Relaxed point defects in AgZnAlTe3 (Cm)

Each is one defect in a periodic cell, named by the atoms that it adds and removes. Nearby atoms may have rearranged, and its site needn't be the most stable one. Unless it was free, the lattice is the bulk crystal's, which may come from another functional.

One interstitial H atom (Ag8Al8HTe24Zn8, charge +1), loosely relaxed in r2SCAN+rVV10:
49
Lattice="2.7057 8.6579 -5.6528 2.7057 -8.6579 -5.6528 -11.7949 0 -5.643" pbc="T T T"
Te -5.086 -0.031 -14.527
Al -5.871 -2.201 -13.152
Al -5.867 2.143 -13.161
Te -1.113 -0.202 -12.981
H -1.261 1.497 -12.547
Ag -1.944 -2.186 -11.188
Ag -2.01 2.518 -11.048
Te -4.607 6.434 -10.883
Te -4.648 -2.185 -10.839
Te 2.647 -0.047 -10.841
Te -4.68 2.125 -10.825
Zn -5.214 -4.369 -9.481
Zn 2.107 2.131 -9.451
Zn 2.089 -2.219 -9.44
Zn -5.21 -0.042 -9.41
Zn -5.218 4.312 -9.436
Te -0.531 -6.523 -8.911
Te -7.798 -4.365 -8.893
Te -0.517 -2.2 -8.853
Te -7.808 -0.032 -8.88
Te -7.81 4.301 -8.881
Te -0.505 6.425 -8.904
Te -0.5 2.122 -8.826
Al -1.28 -4.378 -7.485
Al -8.582 -2.201 -7.517
Al -1.323 -0.05 -7.47
Al -8.578 2.131 -7.505
Al -1.302 4.3 -7.465
Al -1.167 8.604 -7.536
Te -3.86 -4.341 -7.237
Te 3.374 -2.189 -7.191
Te -3.882 -0.018 -7.177
Te 3.379 2.119 -7.194
Te -3.873 4.39 -7.198
Ag 2.672 -4.368 -5.67
Ag -4.568 2.191 -5.689
Ag 2.656 4.281 -5.657
Ag -4.588 -2.196 -5.645
Ag 2.653 -0.034 -5.645
Ag 2.661 8.613 -5.641
Te -0.043 -4.375 -5.198
Te -0.058 -0.042 -5.191
Te -7.292 2.147 -5.221
Te -0.054 4.285 -5.181
Zn -7.957 -0.037 -3.948
Zn -0.594 -2.21 -3.802
Zn -0.612 2.114 -3.79
Te 0.666 -2.209 -1.537
Te 0.667 2.116 -1.535

One interstitial H atom (Ag8Al8HTe24Zn8, charge -1), loosely relaxed in r2SCAN+rVV10:
49
Lattice="2.7057 8.6579 -5.6528 2.7057 -8.6579 -5.6528 -11.7949 0 -5.643" pbc="T T T"
Te -4.978 0.03 -14.77
Al 1.416 0.033 -13.142
Al -5.967 -1.511 -12.855
Te -1.145 0.03 -12.866
Al -5.969 1.563 -12.853
H -6.29 0.032 -12.154
Ag -1.834 -2.141 -11.298
Ag -1.834 2.2 -11.293
Ag -9.046 -4.335 -11.143
Ag -9.04 4.368 -11.146
Te -4.572 -6.433 -10.884
Te -4.536 -2.135 -10.757
Te 2.669 0.029 -10.845
Te -4.537 2.191 -10.756
Zn -5.295 -4.311 -9.456
Zn -5.299 4.365 -9.454
Zn 2.101 -2.136 -9.433
Zn 2.099 2.194 -9.436
Zn -5.1 0.029 -9.348
Te -0.504 -6.445 -8.857
Te -0.517 -2.123 -8.863
Te -7.75 0.033 -8.911
Te -0.516 2.182 -8.859
Te -0.51 6.509 -8.853
Te -7.803 -4.462 -8.716
Te -7.806 4.52 -8.717
Al -8.485 -2.185 -7.568
Al -8.49 2.246 -7.564
Al -1.311 -4.292 -7.478
Al -1.3 0.027 -7.456
Al -1.31 4.351 -7.477
Te -3.867 -4.312 -7.228
Te 3.328 -2.179 -7.157
Te 3.322 2.218 -7.156
Te -3.866 4.371 -7.231
Te -3.843 0.026 -7.075
Ag 2.565 0.017 -5.658
Ag -4.562 -2.201 -5.609
Ag -4.553 2.256 -5.615
Te -0.026 -4.31 -5.203
Te -7.284 -2.17 -5.229
Te -0.02 4.369 -5.206
Te -0.114 0.024 -5.134
Zn -7.76 0.029 -3.877
Zn -0.611 -2.178 -3.762
Zn -0.601 2.235 -3.773
Te 0.741 -2.201 -1.556
Te 0.735 2.244 -1.555
Ag -0.062 0.018 -0.18

One interstitial H atom (Ag8Al8HTe24Zn8, atomic moments summing to 0.5 μB), loosely relaxed in r2SCAN+rVV10:
49
Lattice="2.7057 8.6579 -5.6528 2.7057 -8.6579 -5.6528 -11.7949 0 -5.643" pbc="T T T"
Te -5.084 -0.012 -14.548
Al -5.869 -2.172 -13.162
Al -5.868 2.151 -13.163
Te -1.061 -0.453 -13.118
H -1.327 1.108 -11.904
Ag 5.34 -0.018 -11.309
Ag -1.923 -2.322 -11.225
Ag -1.987 2.461 -11.052
Te -4.598 -6.491 -10.879
Te -4.63 -2.163 -10.862
Te 2.613 -0.011 -10.871
Te -4.681 2.176 -10.838
Zn -5.205 -4.337 -9.485
Zn 2.078 2.165 -9.475
Zn 2.077 -2.159 -9.432
Zn -5.182 -0.005 -9.442
Zn -5.193 4.353 -9.444
Te -0.516 -6.502 -8.894
Te -7.802 -4.367 -8.924
Te -0.528 -2.165 -8.876
Te -7.785 -0.02 -8.888
Te -7.798 4.327 -8.884
Te -0.469 6.434 -8.922
Te -0.5 2.183 -8.794
Al -1.232 8.601 -7.572
Al -1.314 -4.341 -7.512
Al -8.573 -2.209 -7.539
Al -1.324 -0.006 -7.49
Al -8.561 2.147 -7.518
Al -1.305 4.334 -7.46
Te -3.872 -4.353 -7.254
Te 3.375 -2.142 -7.184
Te -3.878 -0.056 -7.194
Te 3.37 2.158 -7.218
Te -3.87 4.233 -7.199
Ag 2.672 -4.35 -5.709
Ag 2.659 4.317 -5.66
Ag -4.59 -2.234 -5.638
Ag 2.649 0.022 -5.637
Ag -4.582 2.086 -5.626
Te -7.319 -2.191 -5.26
Te -0.041 -4.355 -5.236
Te -0.07 -0.01 -5.202
Te -0.054 4.35 -5.173
Zn -7.928 -0.004 -3.917
Zn -0.584 -2.2 -3.822
Zn -0.616 2.165 -3.813
Te 0.672 -2.18 -1.553
Te 0.68 2.132 -1.56
